Relaxed point defects in Ca3MgO4 (Cmmm)

Each is one defect in a periodic cell, named by the atoms that it adds and removes. Nearby atoms may have rearranged, and its site needn't be the most stable one. Unless it was free, the lattice is the bulk crystal's, which may come from another functional.

One interstitial Mn atom (Ca27Mg9MnO36, charge +3, atomic moments summing to 3.8 μB), loosely relaxed in r2SCAN:
73
Lattice="0 9.3293 -3.3015 0 0 -9.9046 -9.9036 4.6647 0" pbc="T T T"
Ca -9.836 13.936 -13.159
Mg -3.304 9.501 -12.522
Ca -1.634 6.951 -11.537
O -8.397 9.274 -11.541
Ca -8.263 11.611 -11.546
Ca -5.008 11.678 -11.524
O -4.887 9.313 -11.428
O -1.72 9.314 -11.429
O -3.301 2.078 -9.875
O -0.016 2.351 -9.899
Mg -6.613 4.625 -9.903
Ca -3.299 4.627 -9.893
O -6.582 6.868 -9.907
O -0.022 6.874 -9.905
O -3.304 7.024 -9.9
Mg -9.892 9.294 -9.906
Ca -6.654 9.292 -9.906
Mg -3.304 9.282 -9.898
O -6.631 11.735 -9.911
Ca -9.858 13.963 -9.906
O -4.884 9.312 -8.369
O -1.721 9.313 -8.369
O -8.124 4.618 -8.261
Ca -8.249 6.951 -8.274
Ca -4.977 6.961 -8.263
Ca -1.627 6.962 -8.264
O -8.382 9.286 -8.267
Ca -8.256 11.624 -8.265
Ca -5.026 11.655 -8.289
Ca -1.595 2.35 -8.221
O -5.016 4.652 -8.227
O -1.587 4.653 -8.221
Mg -3.303 9.502 -7.269
Mg -6.663 4.609 -6.66
Mg -9.851 9.273 -6.663
O -3.303 2.235 -6.597
Ca -3.304 4.542 -6.595
O -6.62 6.858 -6.626
O -9.871 7.073 -6.612
Ca -6.677 9.281 -6.639
O -9.885 11.519 -6.624
O -6.598 11.683 -6.594
Ca -9.825 13.943 -6.638
O -3.304 7.513 -6.469
Ca -1.58 2.325 -4.989
O -8.12 4.626 -4.95
O -1.545 9.208 -4.953
O -4.982 4.6 -4.921
O -1.619 4.6 -4.924
Ca -5.167 6.789 -4.944
Ca -1.439 6.788 -4.948
Ca -8.275 6.964 -4.943
Mn -3.303 8.706 -4.945
O -5.062 9.209 -4.948
O -8.366 9.283 -4.944
Ca -8.222 11.608 -4.938
Ca -4.976 11.604 -4.935
O -3.303 7.516 -3.418
O -3.302 2.087 -3.323
O -0.008 2.352 -3.286
Ca -3.303 4.473 -3.292
O -6.617 6.859 -3.262
O -9.898 11.518 -3.268
O -6.591 11.685 -3.292
Mg -6.627 4.583 -3.238
Mg -9.881 9.244 -3.233
Ca -6.678 9.276 -3.248
O -5.004 4.611 -1.669
O -1.603 4.613 -1.672
Ca -1.626 2.276 -1.635
O -8.133 4.607 -1.639
Ca -8.263 6.937 -1.628
Ca -4.974 6.949 -1.635

One interstitial Mn atom (Ca27Mg9MnO36, charge +1, atomic moments summing to 3.7 μB), loosely relaxed in r2SCAN:
73
Lattice="0 9.3293 -3.3015 0 0 -9.9046 -9.9036 4.6647 0" pbc="T T T"
Ca -9.843 13.953 -13.169
Mg -3.305 9.583 -12.558
Ca -1.658 6.95 -11.574
O -8.385 9.288 -11.541
Ca -8.264 11.627 -11.549
O -4.869 9.327 -11.438
O -1.739 9.327 -11.44
O -0.01 2.369 -9.898
Mg -6.595 4.641 -9.913
Ca -3.301 4.643 -9.906
Mg -0.003 4.646 -9.913
O -6.595 6.886 -9.913
O -0.016 6.887 -9.914
O -3.303 7.049 -9.907
Ca -6.639 9.295 -9.907
Mg -3.305 9.28 -9.9
O -6.635 11.725 -9.908
Ca -9.874 13.965 -9.907
O -3.302 2.23 -9.83
O -4.867 9.317 -8.365
O -1.739 9.319 -8.367
O -5.045 4.658 -8.256
Ca -8.245 6.966 -8.27
Ca -4.96 6.958 -8.252
Ca -1.643 6.962 -8.251
O -8.373 9.3 -8.273
Ca -8.264 11.634 -8.265
Ca -5.004 11.681 -8.292
Ca -5.012 2.381 -8.214
Ca -1.594 2.381 -8.214
O -8.136 4.634 -8.248
O -1.554 4.659 -8.248
Mg -3.302 9.501 -7.221
O -3.301 2.253 -6.607
Mg -6.642 4.645 -6.621
Ca -3.305 4.647 -6.596
O -6.623 6.875 -6.626
O -9.869 7.067 -6.61
O -3.303 7.051 -6.558
Mg -9.87 9.308 -6.62
Ca -6.671 9.295 -6.636
O -9.88 11.537 -6.621
O -6.602 11.71 -6.61
Ca -9.829 13.956 -6.64
Ca -1.598 2.35 -4.989
O -8.139 4.639 -4.971
O -5.071 4.616 -4.955
O -1.541 4.615 -4.96
Ca -1.55 6.865 -4.952
Ca -8.252 6.975 -4.951
O -1.44 9.267 -4.957
Ca -5.055 6.868 -4.95
Mn -3.301 8.996 -4.926
O -8.37 9.299 -4.947
O -5.162 9.269 -4.95
Ca -8.237 11.624 -4.95
Ca -4.972 11.623 -4.949
O -3.303 2.189 -3.367
O -3.303 6.971 -3.367
O 0.001 2.377 -3.301
Mg -6.613 4.616 -3.268
Ca -3.303 4.61 -3.313
O -6.627 6.873 -3.276
Mg -9.896 9.276 -3.276
Ca -6.666 9.292 -3.262
O -9.886 11.536 -3.282
O -6.601 11.704 -3.292
Ca -1.634 2.294 -1.65
O -5.035 4.616 -1.653
O -1.569 4.616 -1.655
Ca -4.954 6.951 -1.668
O -8.122 4.621 -1.643
Ca -8.263 6.948 -1.638

One interstitial Mn atom (Ca27Mg9MnO36, charge -1, atomic moments summing to 2.3 μB), loosely relaxed in r2SCAN:
73
Lattice="0 9.3293 -3.3015 0 0 -9.9046 -9.9036 4.6647 0" pbc="T T T"
Ca -9.884 13.95 -13.182
Mg -3.305 9.754 -12.587
Ca -1.674 6.972 -11.58
Ca -8.277 11.631 -11.558
O -8.382 9.292 -11.542
O -4.867 9.368 -11.433
O -1.747 9.366 -11.429
O -0.011 2.358 -9.902
Mg -6.578 4.636 -9.934
Mg -0.026 4.64 -9.928
Ca -3.303 4.696 -9.895
O -6.597 6.911 -9.915
O -0.019 6.913 -9.914
O -3.304 7.101 -9.901
Ca -6.636 9.304 -9.913
Mg -3.305 9.31 -9.905
O -6.664 11.728 -9.913
Ca -9.88 13.981 -9.911
O -3.306 2.462 -9.69
O -4.868 9.36 -8.365
O -1.742 9.359 -8.367
O -8.154 4.636 -8.251
O -5.115 4.686 -8.257
O -1.495 4.683 -8.254
Ca -8.242 6.967 -8.278
O -8.355 9.305 -8.273
Ca -8.27 11.64 -8.264
Ca -5.033 2.424 -8.205
Ca -1.571 2.42 -8.21
Ca -4.942 6.99 -8.228
Ca -1.661 6.989 -8.227
Mg -3.303 9.71 -7.2
O -3.301 2.213 -6.607
Ca -3.307 4.6 -6.612
Mg -6.643 4.689 -6.614
O -3.302 6.814 -6.629
O -6.63 6.876 -6.629
O -9.842 7.077 -6.609
Mg -9.875 9.349 -6.608
Ca -6.645 9.298 -6.616
O -9.868 11.538 -6.621
O -6.603 11.707 -6.604
Ca -9.847 13.959 -6.627
Ca -5.036 2.393 -5.003
Ca -1.566 2.389 -4.998
O -8.159 4.647 -4.977
O -5.124 4.629 -4.976
O -1.492 4.625 -4.979
Ca -4.977 6.886 -4.955
Ca -1.623 6.883 -4.955
O -5.203 9.164 -4.962
O -1.388 9.161 -4.981
Ca -8.224 6.988 -4.941
Mn -3.294 9.017 -4.931
O -8.374 9.309 -4.946
Ca -4.882 11.531 -4.943
Ca -8.235 11.632 -4.942
O -3.305 2.382 -3.512
O -0.002 2.372 -3.298
Ca -3.299 4.61 -3.293
Mg -0.014 4.622 -3.277
O -3.306 6.832 -3.284
O -6.62 6.856 -3.266
Ca -6.633 9.289 -3.277
O -9.893 11.521 -3.276
O -6.6 11.691 -3.289
Mg -6.582 4.62 -3.25
Ca -4.943 6.974 -1.671
Ca -1.73 2.202 -1.644
O -8.109 4.629 -1.64
O -5.054 4.611 -1.629
O -1.543 4.612 -1.626
Ca -8.28 6.952 -1.642

One interstitial Mn atom (Ca27Mg9MnO36, charge +5, atomic moments summing to 1.9 μB), loosely relaxed in r2SCAN:
73
Lattice="0 9.3293 -3.3015 0 0 -9.9046 -9.9036 4.6647 0" pbc="T T T"
Mg -3.302 9.681 -12.545
Ca -5.003 6.962 -11.508
Ca -1.608 6.965 -11.506
O -8.388 9.287 -11.543
O -4.872 9.313 -11.489
O -1.732 9.314 -11.487
Ca -8.253 11.622 -11.542
O -3.302 2.212 -9.858
O -0.03 2.353 -9.906
Mg -6.614 4.645 -9.892
Ca -3.301 4.66 -9.876
O -6.591 6.881 -9.903
O -0.013 6.893 -9.902
O -3.304 7.062 -9.896
Mg -9.874 9.316 -9.905
Ca -6.641 9.314 -9.908
Mg -3.305 9.271 -9.891
O -6.633 11.743 -9.911
Ca -9.82 4.635 -9.84
O -8.137 4.629 -8.264
Ca -8.259 6.964 -8.28
Ca -5.006 6.965 -8.287
Ca -1.598 6.968 -8.288
O -8.372 9.302 -8.266
O -4.872 9.301 -8.303
O -1.733 9.302 -8.3
Ca -8.242 11.647 -8.269
Ca -5.03 11.656 -8.293
Ca -5.018 2.38 -8.212
Ca -1.587 2.381 -8.215
O -5.035 4.676 -8.205
O -1.569 4.679 -8.2
Mg -3.304 9.638 -7.219
Mg -6.685 4.581 -6.694
Mg -9.844 9.249 -6.711
Ca -6.699 9.308 -6.658
O -3.302 2.193 -6.598
Ca -3.305 4.497 -6.596
Ca -9.869 4.658 -6.601
O -6.634 6.92 -6.639
O -9.871 7.083 -6.615
O -9.872 11.577 -6.64
O -6.584 11.685 -6.579
O -3.307 7.412 -6.315
Ca -1.58 2.325 -4.992
Ca -1.296 6.675 -4.955
O -4.774 9.247 -4.952
O -4.983 4.577 -4.926
O -1.612 4.574 -4.928
O -8.113 4.656 -4.942
Ca -5.315 6.676 -4.949
Ca -8.31 6.997 -4.941
Mn -3.305 8.413 -4.925
O -1.837 9.247 -4.947
O -8.341 9.308 -4.936
Ca -8.193 11.629 -4.932
O -3.305 7.392 -3.557
Ca -9.804 4.641 -3.354
O -3.302 2.179 -3.325
O -0.022 2.355 -3.269
Ca -3.303 4.497 -3.297
O -9.895 11.578 -3.253
O -6.577 11.691 -3.297
Mg -6.639 4.557 -3.204
O -6.626 6.922 -3.247
Mg -9.879 9.217 -3.186
Ca -6.695 9.306 -3.221
O -5.025 4.651 -1.672
O -1.588 4.653 -1.673
Ca -4.953 2.362 -1.626
Ca -1.645 2.361 -1.626
O -8.163 4.619 -1.643
Ca -8.275 6.947 -1.618

One interstitial Mn atom (Ca27Mg9MnO36, atomic moments summing to 2.9 μB), loosely relaxed in r2SCAN:
73
Lattice="0 9.3293 -3.3015 0 0 -9.9046 -9.9036 4.6647 0" pbc="T T T"
Ca -9.855 13.942 -13.178
Mg -3.304 9.715 -12.571
Ca -1.666 6.956 -11.578
Ca -8.274 11.623 -11.56
O -8.383 9.286 -11.544
O -4.866 9.347 -11.451
O -1.742 9.347 -11.452
O -0.012 2.354 -9.902
Mg -6.588 4.637 -9.925
Mg -0.015 4.641 -9.922
Ca -3.302 4.675 -9.896
O -6.603 6.89 -9.924
O -0.008 6.891 -9.918
O -3.303 7.084 -9.911
Ca -6.636 9.291 -9.913
Mg -3.304 9.284 -9.906
O -6.654 11.717 -9.904
Ca -9.881 13.962 -9.91
O -3.301 2.385 -9.715
O -4.867 9.324 -8.359
O -1.739 9.325 -8.358
O -5.095 4.664 -8.261
O -1.51 4.664 -8.257
Ca -8.24 6.961 -8.272
Ca -4.962 6.961 -8.258
Ca -1.643 6.962 -8.254
O -8.359 9.296 -8.273
Ca -8.266 11.628 -8.259
Ca -5.022 11.687 -8.294
Ca -5.034 2.404 -8.198
Ca -1.569 2.404 -8.195
O -8.151 4.63 -8.245
Mg -3.303 9.572 -7.21
O -3.304 6.852 -6.67
O -3.303 2.208 -6.6
Ca -3.304 4.602 -6.612
Mg -6.639 4.667 -6.61
O -6.618 6.873 -6.619
O -9.849 7.06 -6.599
Mg -9.875 9.327 -6.603
Ca -6.661 9.288 -6.633
O -9.882 11.535 -6.614
O -6.598 11.7 -6.598
Ca -9.838 13.949 -6.633
Ca -1.582 2.358 -4.991
O -8.147 4.637 -4.97
O -5.089 4.614 -4.971
O -1.52 4.614 -4.973
Ca -4.965 6.889 -4.958
Ca -1.635 6.89 -4.962
O -5.177 9.233 -4.958
O -1.423 9.233 -4.968
Ca -8.233 6.974 -4.941
Mn -3.299 9.091 -4.911
O -8.372 9.3 -4.948
Ca -8.246 11.625 -4.944
Ca -4.916 11.584 -4.935
O -3.304 2.247 -3.433
O -0.006 2.367 -3.297
Mg -6.59 4.616 -3.272
Ca -3.302 4.576 -3.305
Mg -0.009 4.617 -3.284
O -3.302 6.815 -3.289
O -6.613 6.863 -3.281
Ca -6.656 9.282 -3.267
O -9.901 11.526 -3.291
O -6.598 11.687 -3.295
Ca -4.944 6.955 -1.675
Ca -1.689 2.254 -1.638
O -8.115 4.622 -1.647
O -5.05 4.604 -1.634
O -1.553 4.605 -1.635
Ca -8.269 6.948 -1.646

One interstitial Mn atom (Ca27Mg9MnO36, charge +2, atomic moments summing to 4.7 μB), loosely relaxed in r2SCAN:
73
Lattice="0 9.3293 -3.3015 0 0 -9.9046 -9.9036 4.6647 0" pbc="T T T"
Ca -9.82 13.944 -13.159
Mg -3.304 9.276 -12.48
Ca -1.615 6.923 -11.532
O -8.402 9.277 -11.538
Ca -8.257 11.611 -11.541
Ca -4.985 11.639 -11.538
O -4.894 9.279 -11.402
O -1.713 9.28 -11.403
O -3.301 1.894 -9.925
O -0.002 2.376 -9.883
Mg -6.623 4.618 -9.882
Ca -3.3 4.638 -9.897
O -6.611 6.854 -9.898
O -3.303 7.001 -9.899
Mg -9.883 9.282 -9.882
Ca -6.661 9.283 -9.901
Mg -3.303 9.284 -9.898
O -9.902 11.522 -9.896
O -6.607 11.714 -9.902
Ca -9.848 13.953 -9.898
O -4.894 9.29 -8.395
O -1.711 9.292 -8.395
O -5.014 4.62 -8.251
Ca -4.983 6.93 -8.263
Ca -1.622 6.932 -8.26
O -8.392 9.285 -8.259
Ca -8.251 11.621 -8.258
Ca -4.991 11.648 -8.267
Ca -1.62 2.311 -8.234
O -8.117 4.618 -8.238
O -1.591 4.622 -8.244
Ca -8.255 6.951 -8.249
Mg -3.302 9.304 -7.319
O -3.303 2.24 -6.598
Mg -6.626 4.624 -6.615
Ca -3.304 4.601 -6.6
O -6.603 6.865 -6.613
O -9.896 7.053 -6.6
O -3.304 7.357 -6.565
Mg -9.884 9.288 -6.615
Ca -6.69 9.292 -6.64
O -9.899 11.525 -6.614
O -6.607 11.708 -6.611
Ca -1.612 2.319 -4.966
O -8.106 4.627 -4.958
Ca -8.249 6.965 -4.952
O -4.992 4.631 -4.929
O -1.612 4.632 -4.932
Ca -5.031 6.92 -4.946
Ca -1.573 6.921 -4.949
O -8.397 9.29 -4.947
O -5.192 9.284 -4.944
Mn -3.302 9.269 -4.948
O -1.413 9.284 -4.95
Ca -8.254 11.616 -4.947
Ca -5.025 11.645 -4.945
O -3.302 1.938 -3.28
Ca -9.815 4.622 -3.34
Mg -6.619 4.622 -3.295
Ca -3.303 4.617 -3.296
O -6.61 6.865 -3.28
O -9.899 7.042 -3.311
O -3.302 7.311 -3.319
Mg -9.888 9.283 -3.296
Ca -6.694 9.284 -3.251
O -9.901 11.526 -3.282
O -6.608 11.71 -3.282
O -4.993 4.609 -1.661
O -1.613 4.609 -1.664
Ca -1.579 2.316 -1.646
O -8.111 4.614 -1.645
Ca -8.261 6.938 -1.639
Ca -4.992 6.923 -1.627

One interstitial Mn atom (Ca27Mg9MnO36, charge +4, atomic moments summing to 2.8 μB), relaxed in r2SCAN:
73
Lattice="0 9.3293 -3.3015 0 0 -9.9046 -9.9036 4.6647 0" pbc="T T T"
Ca -9.829 13.946 -13.158
Mg -3.309 9.572 -12.51
Ca -5.001 6.943 -11.519
Ca -1.609 6.944 -11.517
O -8.397 9.271 -11.54
O -1.726 9.299 -11.453
Ca -8.258 11.609 -11.549
Ca -5.019 11.683 -11.515
O -4.884 9.299 -11.446
O -3.303 2.109 -9.872
O -0.02 2.353 -9.9
Mg -6.622 4.624 -9.9
Ca -3.301 4.631 -9.888
O -6.591 6.865 -9.908
O -0.015 6.874 -9.906
O -3.303 7.033 -9.899
Mg -9.878 9.297 -9.906
Ca -6.654 9.295 -9.907
Mg -3.304 9.261 -9.901
O -6.635 11.732 -9.912
Ca -9.857 13.967 -9.909
O -1.721 9.296 -8.352
O -8.13 4.617 -8.263
Ca -8.253 6.951 -8.274
Ca -5.005 6.953 -8.284
Ca -1.599 6.955 -8.284
O -8.375 9.287 -8.266
O -4.879 9.295 -8.348
Ca -8.249 11.629 -8.264
Ca -5.035 11.652 -8.295
Ca -1.586 2.352 -8.218
O -5.016 4.656 -8.213
O -1.588 4.657 -8.209
Mg -3.298 9.558 -7.281
Mg -6.673 4.594 -6.674
Mg -9.842 9.258 -6.684
O -3.302 2.198 -6.598
Ca -3.304 4.496 -6.59
O -6.619 6.876 -6.631
O -9.871 7.071 -6.614
Ca -6.685 9.288 -6.641
O -9.883 11.532 -6.629
O -6.59 11.681 -6.591
O -3.301 7.551 -6.354
Ca -1.572 2.322 -4.995
O -8.117 4.634 -4.953
Ca -1.378 6.747 -4.951
O -1.612 9.215 -4.963
O -4.972 4.596 -4.921
O -1.627 4.591 -4.924
Ca -5.229 6.752 -4.943
Ca -8.289 6.972 -4.943
Mn -3.299 8.638 -4.942
O -4.988 9.218 -4.936
O -8.362 9.288 -4.944
Ca -8.208 11.607 -4.937
Ca -4.978 11.622 -4.932
O -3.303 7.551 -3.533
O -3.302 2.096 -3.32
O -0.016 2.351 -3.283
Ca -3.302 4.451 -3.296
Ca -9.811 4.62 -3.342
O -6.619 6.876 -3.257
O -9.899 11.538 -3.264
O -6.585 11.686 -3.292
Mg -6.634 4.569 -3.228
Mg -9.879 9.229 -3.218
Ca -6.691 9.285 -3.244
O -5.007 4.617 -1.674
O -1.603 4.619 -1.676
Ca -1.624 2.294 -1.631
O -8.14 4.602 -1.641
Ca -8.271 6.931 -1.63
